Relaxed structures from a DFT study of a free-standing 0.58 nm diameter [110] nanowire of MoSi2 (I4/mmm); 9 atoms per repeat

They can include metastable forms, forms that only their symmetry keeps from distorting, and reference structures, such as a clean host or a free molecule. Many lattices were held, and may come from another functional.

A wire (3 Mo and 6 Si atoms), relaxed in PBEsol:
9
Lattice="4.5302 0 0 0 16.3 0 0 -8.15 14.1162" pbc="T F F"
Si 1.926 3.838 5.473
Si 0.633 5.972 5.491
Mo 2.045 1.821 6.723
Mo 4.199 3.687 6.657
Mo 2.952 5.81 6.733
Si 4.295 1.257 7.387
Si 0.706 6.039 7.87
Si 1.923 3.763 8.104
Si 3.971 4.488 9.084

A wire (3 Mo and 6 Si atoms), relaxed in r2SCAN:
9
Lattice="4.5302 0 0 0 16.3 0 0 -8.15 14.1162" pbc="T F F"
Si 1.947 3.835 5.472
Si 0.628 5.976 5.49
Mo 2.027 1.81 6.723
Mo 4.226 3.68 6.681
Mo 2.941 5.816 6.734
Si 4.27 1.215 7.36
Si 0.681 6.051 7.866
Si 1.963 3.779 8.091
Si 3.966 4.513 9.105
